Relaxed crystal structures

Nb4B3C2 (Cmcm), relaxed in PBE:
{"group": "Cmcm", "cell": {"a": 3.244, "b": 37.728, "c": 3.143}, "sites": [["Nb", "4c", 0, 0.0358, 0.25], ["Nb", "4c", 0, 0.6622, 0.25], ["Nb", "4c", 0, 0.7805, 0.25], ["Nb", "4c", 0, 0.8945, 0.25], ["B", "4c", 0, 0.4397, 0.25], ["B", "4c", 0, 0.4882, 0.25], ["B", "4c", 0, 0.5854, 0.25], ["C", "4c", 0, 0.7202, 0.25], ["C", "4c", 0, 0.8381, 0.25]]}

Nb3B3C (Cmcm), relaxed in PBE:
{"group": "Cmcm", "cell": {"a": 3.268, "b": 28.785, "c": 3.134}, "sites": [["Nb", "4c", 0, 0.0468, 0.25], ["Nb", "4c", 0, 0.7127, 0.25], ["Nb", "4c", 0, 0.862, 0.25], ["B", "4c", 0, 0.421, 0.25], ["B", "4c", 0, 0.4845, 0.25], ["B", "4c", 0, 0.6121, 0.25], ["C", "4c", 0, 0.7878, 0.25]]}

NbWB2 (Amm2), relaxed in PBE:
{"group": "Amm2", "cell": {"a": 3.131, "b": 3.241, "c": 8.617}, "sites": [["Nb", "2a", 0, 0, 0.146], ["B", "2a", 0, 0, 0.439], ["W", "2b", 0.5, 0, 0.8561], ["B", "2b", 0.5, 0, 0.5574]]}

TaNb2B2 (P4/mbm), relaxed in PBE:
{"group": "P4/mbm", "cell": {"a": 6.208, "c": 3.309}, "sites": [["Ta", "2a", 0, 0, 0], ["Nb", "4h", 0.1774, 0.6774, 0.5], ["B", "4g", 0.3932, 0.8932, 0]]}

Ta2Nb3B6 (Cmmm), relaxed in PBE:
{"group": "Cmmm", "cell": {"a": 22.803, "b": 3.158, "c": 3.306}, "sites": [["Nb", "2a", 0, 0, 0], ["Nb", "4g", 0.3857, 0, 0], ["Ta", "4h", 0.1944, 0, 0.5], ["B", "4h", 0.4603, 0, 0.5], ["B", "4h", 0.082, 0, 0.5], ["B", "4g", 0.2731, 0, 0]]}

TaNbB2 (I41md), relaxed in PBE:
{"group": "I4_1md", "cell": {"a": 3.229, "c": 17.52}, "sites": [["Nb", "4a", 0, 0, 0.573], ["Ta", "4a", 0, 0, 0.1769], ["B", "4a", 0, 0, 0.0296], ["B", "4a", 0, 0, 0.7202]]}

TaNbB2 (Pmmn), relaxed in PBE:
{"group": "Pmmn", "origin": 2, "cell": {"a": 3.168, "b": 3.3, "c": 8.734}, "sites": [["Nb", "2a", 0.25, 0.25, 0.8952], ["B", "2a", 0.25, 0.25, 0.1919], ["Ta", "2b", 0.25, 0.75, 0.3954], ["B", "2b", 0.25, 0.75, 0.69]]}
